Relaxed point defects in Cu2GeSe2S (Cc)

Each is one defect in a periodic cell, named by the atoms that it adds and removes. Nearby atoms may have rearranged, and its site needn't be the most stable one. Unless it was free, the lattice is the bulk crystal's, which may come from another functional.

Cu in place of one Se atom (Cu17Ge8S8Se15, charge -3), loosely relaxed in r2SCAN:
48
Lattice="-5.5066 -5.7939 6.3326 5.5066 -5.7939 -6.3326 7.8258 -5.7939 6.3395" pbc="T T T"
Se 4.395 -6.768 -3.181
Ge 6.667 -6.865 -2.507
Cu 3.345 -4.738 -2.501
Cu 3.067 -8.607 -2.354
S 3.532 -8.847 -0.152
Se 6.729 -10.633 -0.138
Se 3.357 -4.701 -0.089
S 9.979 -8.719 -0.039
Se 6.744 -6.786 -0.031
Cu 0.308 -6.829 0.292
Cu 2.845 -6.903 0.492
Ge 2.251 -10.506 0.663
Ge 8.945 -10.612 0.759
Cu 5.579 -8.71 0.851
Cu 2.062 -2.865 0.872
Se 1.576 -6.824 2.438
Se 5.602 -4.781 3.039
Se 2.316 -10.547 3.14
S 5.555 -8.592 3.107
S 2.245 -2.924 3.148
Se 5.63 -12.567 3.242
Se 8.84 -10.6 3.218
S -1.189 -8.645 3.157
Se -1.206 -4.692 3.181
Cu 1.154 -4.826 3.721
Ge 4.08 -6.861 3.777
Ge -2.262 -6.775 3.833
Cu 4.657 -10.479 3.94
Cu 0.984 -8.659 3.89
Cu 4.372 -14.479 3.986
Cu 7.596 -8.687 4.112
Ge 7.853 -12.812 4.266
S 1.194 -8.608 6.167
Se 7.815 -16.315 6.297
Se 4.439 -10.517 6.338
Se -2.119 -6.809 6.34
S 7.79 -8.746 6.372
Se 4.645 -6.787 6.474
Ge 6.774 -10.746 6.958
Ge 0.124 -10.433 6.957
Cu 3.57 -12.609 7.074
Cu 3.239 -8.606 7.149
Cu 6.936 -6.811 7.104
Cu 0.273 -6.814 7.168
Cu 6.47 -14.634 7.294
S 3.359 -8.653 9.404
Se 3.305 -12.613 9.495
Cu 2.393 -10.511 10.196

Cu in place of one Ge atom (Cu17Ge7S8Se16, charge -3), loosely relaxed in r2SCAN:
48
Lattice="-5.5066 -5.7939 6.3326 5.5066 -5.7939 -6.3326 7.8258 -5.7939 6.3395" pbc="T T T"
S 7.75 -8.648 -3.208
Se 4.414 -6.795 -3.202
Ge 6.693 -6.76 -2.514
Cu 3.474 -4.731 -2.429
Cu 3.215 -8.67 -2.249
S 9.96 -8.687 -0.062
Se 6.581 -10.553 -0.002
S 3.348 -8.74 -0.018
Se 0.029 -6.895 -0.024
Se 6.715 -6.806 0.002
Se 3.245 -4.778 -0.024
Cu 2.201 -10.531 0.63
Ge 8.857 -10.519 0.621
Ge 5.518 -4.731 0.621
Cu 2.352 -6.888 0.7
Cu 2.108 -2.819 0.831
Cu 5.387 -8.634 0.868
Se 5.544 -12.594 3.134
Se 2.292 -10.6 3.071
Se 8.956 -10.578 3.129
S -1.064 -8.669 3.089
S 5.594 -8.685 3.149
Se 2.168 -6.818 3.141
Se 5.638 -4.791 3.108
Se -1.06 -4.77 3.151
Ge 7.813 -12.689 3.827
Ge 4.442 -6.87 3.794
Cu 4.556 -10.547 3.89
Ge -2.168 -6.891 3.935
Cu 1.27 -4.73 3.908
Cu 4.349 -14.523 3.989
Cu 1.021 -8.789 4.017
Cu 7.693 -8.7 4.034
Se 7.769 -16.379 6.284
Se 4.476 -10.576 6.309
S 1.168 -8.713 6.296
S 7.828 -8.664 6.313
Se 4.504 -6.83 6.274
Se -2.142 -6.74 6.305
Ge 6.755 -10.538 6.994
Cu 0.152 -6.854 7.029
Cu 6.835 -6.799 7.046
Cu 3.536 -12.612 7.098
Cu 6.549 -14.567 7.157
Cu 3.261 -8.683 7.184
S 3.467 -8.682 9.44
Se 3.397 -12.586 9.501
Cu 2.453 -10.501 10.269

Cu in place of one Ge atom (Cu17Ge7S8Se16, charge -1), relaxed in r2SCAN:
48
Lattice="-5.5066 -5.7939 6.3326 5.5066 -5.7939 -6.3326 7.8258 -5.7939 6.3395" pbc="T T T"
Se 4.391 -6.776 -3.21
Ge 6.684 -6.766 -2.561
Cu 3.463 -4.719 -2.412
Cu 3.227 -8.658 -2.267
Se 6.736 -6.792 -0.056
Se 6.591 -10.567 -0.015
S 3.38 -8.707 -0.031
S 9.994 -8.707 -0.036
Se 0.046 -6.877 -0.039
Se 3.269 -4.79 -0.016
Ge 8.866 -10.534 0.634
Ge 5.538 -4.733 0.63
Cu 2.24 -10.459 0.653
Cu 2.363 -6.902 0.742
Cu 5.434 -8.616 0.83
Cu 2.122 -2.829 0.808
Se 5.521 -12.597 3.128
Se 8.955 -10.579 3.137
Se 2.262 -10.547 3.064
S -1.062 -8.666 3.102
S 5.576 -8.696 3.113
Se 2.173 -6.792 3.146
Se -1.067 -4.768 3.118
Se 5.627 -4.778 3.142
S 2.244 -2.859 3.103
Ge 7.792 -12.678 3.821
Ge 4.448 -6.871 3.803
Cu 4.541 -10.536 3.887
Ge -2.177 -6.879 3.91
Cu 1.25 -4.714 3.905
Cu 4.326 -14.504 4.019
Cu 1.026 -8.74 4.041
Cu 7.671 -8.707 4.021
Se 7.812 -16.411 6.327
Se 4.456 -10.593 6.293
S 1.178 -8.704 6.313
S 7.829 -8.667 6.3
Se 4.486 -6.863 6.301
Se -2.15 -6.73 6.277
Ge 6.746 -10.536 6.966
Cu 0.137 -6.857 7.032
Cu 6.808 -6.806 7.043
Cu 3.535 -12.636 7.086
Cu 6.597 -14.599 7.164
Cu 3.257 -8.735 7.241
Se 3.383 -12.603 9.481
S 3.444 -8.72 9.509
Cu 2.423 -10.564 10.289

Cu in place of one Ge atom (Cu17Ge7S8Se16, charge -2, atomic moments summing to 0.9 μB), relaxed in r2SCAN:
48
Lattice="-5.5066 -5.7939 6.3326 5.5066 -5.7939 -6.3326 7.8258 -5.7939 6.3395" pbc="T T T"
Se 4.403 -6.786 -3.21
Ge 6.685 -6.77 -2.54
Cu 3.47 -4.724 -2.425
Cu 3.221 -8.663 -2.262
Se 6.588 -10.561 -0.012
S 3.366 -8.719 -0.029
S 9.987 -8.7 -0.04
Se 0.038 -6.882 -0.035
Se 6.725 -6.793 -0.033
Se 3.261 -4.784 -0.022
Ge 8.861 -10.526 0.628
Ge 5.528 -4.731 0.628
Cu 2.236 -10.488 0.658
Cu 2.356 -6.893 0.719
Cu 5.415 -8.621 0.844
Cu 2.111 -2.831 0.82
Se 5.534 -12.595 3.129
Se 2.273 -10.574 3.081
Se 8.955 -10.575 3.131
S -1.065 -8.663 3.098
S 5.577 -8.69 3.126
Se 2.173 -6.806 3.142
Se -1.067 -4.77 3.129
Se 5.625 -4.782 3.128
S 2.246 -2.859 3.113
Ge 7.802 -12.679 3.821
Ge 4.444 -6.87 3.801
Cu 4.551 -10.543 3.891
Ge -2.177 -6.882 3.924
Cu 1.258 -4.725 3.901
Cu 4.338 -14.508 4.012
Cu 1.019 -8.76 4.031
Cu 7.675 -8.706 4.023
Se 7.804 -16.397 6.31
Se 4.466 -10.586 6.301
S 1.174 -8.711 6.307
S 7.826 -8.668 6.301
Se 4.491 -6.845 6.291
Se -2.149 -6.739 6.292
Ge 6.748 -10.536 6.977
Cu 0.146 -6.855 7.027
Cu 6.82 -6.803 7.037
Cu 3.535 -12.626 7.09
Cu 6.585 -14.584 7.163
Cu 3.259 -8.713 7.217
Se 3.389 -12.599 9.488
S 3.449 -8.703 9.48
Cu 2.434 -10.538 10.281

Ge in place of one S atom (Cu16Ge9S7Se16, charge -2), relaxed in r2SCAN:
48
Lattice="-5.5066 -5.7939 6.3326 5.5066 -5.7939 -6.3326 7.8258 -5.7939 6.3395" pbc="T T T"
Se 4.389 -6.848 -3.169
Ge 6.655 -6.898 -2.478
Cu 3.463 -4.765 -2.422
Cu 3.224 -8.747 -2.266
Se 0.096 -6.873 -0.064
Se 6.626 -10.538 -0.016
S 3.335 -8.798 0.004
Se 6.627 -6.849 -0.033
Se 3.263 -4.86 -0.039
Ge 2.193 -10.644 0.639
Ge 8.883 -10.479 0.659
Cu 2.366 -6.924 0.722
Cu 2.133 -2.901 0.804
Cu 5.388 -8.698 0.921
S -1.112 -8.725 3.013
Se 2.283 -10.593 3.118
Se 8.96 -10.577 3.145
Se 2.211 -6.8 3.112
Se -1.034 -4.817 3.149
Se 5.591 -4.846 3.093
S 2.269 -2.898 3.09
S 8.943 -14.511 3.216
S 5.585 -8.665 3.173
Se 5.521 -12.582 3.252
Ge 7.818 -12.682 3.845
Cu 0.972 -8.756 3.829
Ge -2.155 -6.895 3.803
Ge 4.474 -6.822 3.856
Cu 1.283 -4.744 3.899
Cu 4.357 -14.582 3.998
Cu 4.579 -10.502 3.965
Cu 7.691 -8.706 4.015
Ge 1.32 -8.494 6.106
Se 7.75 -16.384 6.316
S 4.453 -14.435 6.273
S 7.845 -8.71 6.283
Se -2.02 -6.871 6.287
Se 4.269 -10.421 6.351
Se 4.574 -6.736 6.371
Ge 0.079 -10.375 6.782
Ge 6.646 -10.541 6.924
Cu 3.457 -12.561 7.026
Cu 6.548 -14.436 7.095
Cu 6.904 -6.867 7.111
Cu 0.208 -6.761 7.207
Cu 3.283 -8.539 7.324
Se 3.392 -12.601 9.471
Cu 2.375 -10.581 10.235

Ge in place of one Se atom (Cu16Ge9S8Se15, charge -2), loosely relaxed in r2SCAN:
48
Lattice="-5.5066 -5.7939 6.3326 5.5066 -5.7939 -6.3326 7.8258 -5.7939 6.3395" pbc="T T T"
Se 4.36 -6.801 -3.17
Ge 6.635 -6.852 -2.527
Cu 3.391 -4.759 -2.411
Cu 3.144 -8.714 -2.315
Se 6.613 -10.567 -0.053
S 10.011 -8.715 -0.056
Se 6.71 -6.774 -0.054
S 3.394 -8.739 -0.043
Se 3.235 -4.83 -0.006
Ge 0.121 -6.953 0.111
Ge 2.209 -10.521 0.626
Ge 8.862 -10.505 0.667
Cu 2.372 -6.888 0.709
Cu 2.059 -2.898 0.829
Cu 5.478 -8.643 0.88
Se 5.555 -12.598 3.09
Se 2.299 -10.559 3.114
Se 8.913 -10.606 3.117
S 5.604 -8.671 3.141
Se 2.23 -6.787 3.108
Se -1.077 -4.756 3.1
Se 5.619 -4.761 3.119
S 2.247 -2.876 3.109
S -1.109 -8.702 3.162
Ge -2.198 -6.826 3.774
Ge 4.483 -6.845 3.839
Cu 4.634 -10.551 3.904
Cu 1.246 -4.743 3.863
Cu 4.349 -14.479 4
Ge 7.776 -12.688 4.027
Cu 1.019 -8.682 3.967
Cu 7.703 -8.717 4.036
S 1.203 -8.646 6.229
Se 7.763 -16.349 6.319
Se 4.46 -10.544 6.309
S 7.78 -8.67 6.312
Se -2.163 -6.827 6.267
Se 4.531 -6.788 6.34
Ge 6.791 -10.652 6.872
Ge 0.033 -10.443 6.935
Cu 3.546 -12.631 7.038
Cu 0.166 -6.839 7.019
Cu 6.839 -6.81 7.092
Cu 6.543 -14.442 7.231
Cu 3.253 -8.659 7.175
S 3.393 -8.645 9.432
Se 3.359 -12.586 9.458
Cu 2.432 -10.515 10.236

Ge in place of one Cu atom (Cu15Ge9S8Se16, charge +3), relaxed in r2SCAN:
48
Lattice="-5.5066 -5.7939 6.3326 5.5066 -5.7939 -6.3326 7.8258 -5.7939 6.3395" pbc="T T T"
Se 4.361 -6.812 -3.212
Ge 6.615 -6.873 -2.522
Cu 3.418 -4.766 -2.475
Cu 3.175 -8.691 -2.308
Se 6.623 -10.578 -0.06
Se 3.281 -4.753 -0.052
S 3.334 -8.733 -0.04
Se 6.73 -6.846 -0.042
Ge 8.889 -10.498 0.627
Ge 2.109 -10.618 0.713
Cu 5.432 -8.679 0.837
Ge 2.301 -6.825 0.788
Cu 2.095 -2.831 0.84
Se 8.941 -10.555 3.113
S 5.598 -8.709 3.099
Se 5.633 -4.732 3.134
S 2.265 -2.864 3.113
Se 5.54 -12.612 3.153
Se 2.31 -10.597 3.158
S -1.097 -8.681 3.174
Se 2.18 -6.813 3.204
Se -1.061 -4.766 3.171
Ge 7.827 -12.666 3.703
Ge -2.238 -6.853 3.809
Ge 4.584 -6.857 3.82
Cu 4.643 -10.549 3.911
Cu 1.259 -4.714 3.877
Cu 4.336 -14.495 4.021
Cu 0.996 -8.78 4.018
Cu 7.668 -8.71 4.016
Se 7.721 -16.357 6.296
S 4.511 -14.479 6.278
Se 7.79 -12.626 6.323
Se 4.452 -10.588 6.303
S 1.147 -8.695 6.282
S 7.838 -8.678 6.274
Se -2.102 -6.775 6.3
Se 4.499 -6.822 6.279
Ge 0.14 -10.56 7.005
Ge 6.677 -10.414 7.046
Cu 6.822 -6.84 7.045
Cu 3.536 -12.637 7.086
Cu 0.217 -6.828 7.089
Cu 3.247 -8.701 7.168
Cu 6.548 -14.499 7.254
S 3.436 -8.702 9.432
Se 3.334 -12.603 9.479
Cu 2.446 -10.534 10.232

Ge in place of one Cu atom (Cu15Ge9S8Se16, charge +1), relaxed in r2SCAN:
48
Lattice="-5.5066 -5.7939 6.3326 5.5066 -5.7939 -6.3326 7.8258 -5.7939 6.3395" pbc="T T T"
Se 4.394 -6.73 -3.205
Ge 6.665 -6.911 -2.571
Cu 3.463 -4.691 -2.396
Cu 3.241 -8.647 -2.324
S 3.369 -8.695 -0.065
S 9.952 -8.691 -0.084
Se 6.723 -6.78 -0.074
Se 6.608 -10.579 -0.018
Se 0.053 -6.782 -0.041
Se 3.281 -4.786 -0.003
Ge 2.237 -10.526 0.553
Ge 8.872 -10.512 0.654
Cu 2.367 -6.868 0.731
Ge 5.531 -4.76 0.715
Cu 5.461 -8.639 0.8
Cu 2.095 -2.874 0.846
Se 2.645 -10.899 2.937
S -1.337 -8.569 2.987
Se 8.957 -10.569 3.141
S 5.617 -8.629 3.069
Se -1.057 -4.747 3.12
S 2.217 -2.979 3.109
S 8.966 -14.482 3.173
Se 5.57 -12.592 3.205
Se 2.165 -6.91 3.157
Se 5.556 -4.778 3.171
Ge 7.841 -12.668 3.823
Ge -2.34 -6.744 3.762
Ge 4.459 -6.889 3.862
Cu 1.241 -4.835 3.913
Cu 4.298 -14.492 3.982
Cu 4.881 -10.469 4.017
Cu 7.668 -8.717 4.021
Ge 0.898 -9.043 4.068
Se -2.161 -6.822 6.211
Se 7.769 -16.339 6.338
Se 4.449 -10.568 6.342
S 7.833 -8.684 6.284
Se 4.537 -6.811 6.325
S 1.16 -8.647 6.549
Ge 6.721 -10.498 6.98
Cu 6.541 -14.406 7.059
Cu 3.516 -12.633 7.08
Cu 0.113 -6.769 7.127
Cu 6.869 -6.831 7.071
Cu 3.313 -8.662 7.248
Se 3.23 -12.541 9.463
Cu 2.366 -10.486 10.266

Ge in place of one Cu atom (Cu15Ge9S8Se16, charge +2, atomic moments summing to 0.8 μB), relaxed in r2SCAN:
48
Lattice="-5.5066 -5.7939 6.3326 5.5066 -5.7939 -6.3326 7.8258 -5.7939 6.3395" pbc="T T T"
Se 4.368 -6.807 -3.197
Ge 6.624 -6.864 -2.522
Cu 3.427 -4.754 -2.479
Cu 3.186 -8.704 -2.325
S 3.441 -8.842 -0.075
S 9.997 -8.697 -0.052
Se 3.342 -4.721 -0.054
Se 6.62 -10.581 -0.027
Se 6.729 -6.824 -0.04
Ge 8.887 -10.51 0.639
Ge 2.159 -10.612 0.684
Ge 2.292 -6.877 0.776
Cu 5.479 -8.66 0.888
Cu 2.081 -2.869 0.857
Se 5.496 -12.603 3.094
Se 2.303 -10.586 3.141
Se 8.94 -10.563 3.121
S -1.085 -8.674 3.146
S 5.599 -8.695 3.138
Se -1.046 -4.777 3.12
Se 5.641 -4.735 3.148
S 2.258 -2.869 3.123
Se 2.225 -6.807 3.308
Ge 7.766 -12.649 3.713
Ge -2.229 -6.849 3.787
Cu 4.626 -10.55 3.913
Ge 4.576 -6.846 3.865
Cu 1.263 -4.708 3.911
Cu 4.335 -14.492 4.02
Cu 0.996 -8.775 4.022
Cu 7.683 -8.709 4.015
Se 7.632 -12.602 6.227
Se 7.755 -16.354 6.302
Se 4.392 -10.552 6.303
S 1.167 -8.696 6.282
S 7.832 -8.698 6.276
Se -2.143 -6.817 6.274
Se 4.549 -6.807 6.326
Ge 0.133 -10.536 7.012
Ge 6.635 -10.444 6.986
Cu 0.176 -6.847 7.035
Cu 3.532 -12.633 7.074
Cu 6.877 -6.84 7.075
Cu 6.534 -14.511 7.236
Cu 3.247 -8.649 7.201
Se 3.34 -12.598 9.467
S 3.425 -8.674 9.461
Cu 2.454 -10.532 10.236

One Cu vacancy (Cu31Ge16S16Se32, charge -1), relaxed in r2SCAN:
95
Lattice="-13.3324 0 -0.0069 -6.6662 11.5878 -0.0034 4.347 0 -12.6686" pbc="T T T"
Ge -6.784 1.03 -11.991
Ge -0.121 1.042 -12.016
Ge -10.118 6.83 -12.021
Ge -3.456 6.838 -12.021
Cu -9.954 10.507 -11.953
Cu -6.616 4.71 -11.86
Cu 0.04 4.709 -11.948
Cu -3.288 10.516 -11.946
Cu -10.225 2.889 -11.759
Cu -3.561 2.898 -11.783
Cu -13.552 8.694 -11.8
Cu -6.878 8.682 -11.798
Se -10.029 6.793 -9.551
Se -3.358 6.804 -9.552
Se -10.134 10.608 -9.552
Se -0.01 1.009 -9.538
Se -6.746 1.063 -9.549
S -9.986 3.004 -9.523
S -3.394 2.964 -9.523
Se -6.828 4.686 -9.478
Se -0.142 4.807 -9.548
S -6.73 8.726 -9.536
S -13.384 8.762 -9.541
Se -3.456 10.615 -9.543
Ge -11.206 4.711 -8.899
Ge -4.587 4.755 -8.883
Ge -7.873 10.535 -8.869
Ge -14.519 10.581 -8.879
Cu -4.441 1.087 -8.798
Cu 2.322 1.143 -8.787
Cu -7.682 6.806 -8.802
Cu -1.044 6.887 -8.782
Cu -4.628 8.698 -8.657
Cu -1.298 2.895 -8.632
Cu -11.292 8.688 -8.644
Se -11.197 0.991 -6.385
Se -4.559 1.011 -6.384
S -7.807 2.805 -6.443
S -1.133 2.834 -6.371
Se -11.1 4.786 -6.406
Se -4.453 4.774 -6.392
Se -14.551 6.79 -6.388
Se -7.886 6.767 -6.388
S -11.141 8.633 -6.381
S -4.479 8.621 -6.388
Se -14.452 10.583 -6.394
Se -7.773 10.572 -6.39
Ge -2.3 1.041 -5.704
Ge -8.933 1.08 -5.706
Ge -12.288 6.827 -5.712
Ge -5.63 6.823 -5.704
Cu -8.769 4.659 -5.626
Cu -2.137 4.712 -5.621
Cu -12.136 10.517 -5.626
Cu -5.452 10.506 -5.62
Cu -12.37 2.899 -5.483
Cu -5.776 2.9 -5.463
Cu -15.727 8.7 -5.484
Cu -9.046 8.682 -5.486
Se -8.871 1.004 -3.214
Se -2.2 1.004 -3.218
S -12.222 2.956 -3.218
S -5.555 2.955 -3.204
Se -8.973 4.783 -3.222
Se -2.297 4.792 -3.214
Se -12.2 6.798 -3.226
Se -5.538 6.796 -3.219
S -15.561 8.747 -3.219
S -8.895 8.741 -3.217
Se -12.303 10.588 -3.222
Se -5.635 10.586 -3.217
Ge -13.374 4.745 -2.516
Ge -6.719 4.742 -2.523
Ge -16.71 10.542 -2.528
Ge -10.047 10.536 -2.528
Cu -6.554 1.077 -2.448
Cu 0.118 1.079 -2.443
Cu -9.883 6.862 -2.448
Cu -3.219 6.868 -2.448
Cu -10.147 2.883 -2.281
Cu -3.47 2.888 -2.29
Cu -13.475 8.68 -2.304
Cu -6.809 8.681 -2.301
Se -16.721 6.787 -0.052
Se -16.618 10.566 -0.054
Se -13.381 1.001 -0.049
Se -6.723 1 -0.043
S -9.995 2.829 -0.023
S -3.31 2.83 -0.033
Se -13.277 4.773 -0.037
Se -6.627 4.776 -0.045
Se -10.058 6.771 -0.043
S -13.313 8.624 -0.043
S -6.652 8.632 -0.04
Se -9.955 10.569 -0.048
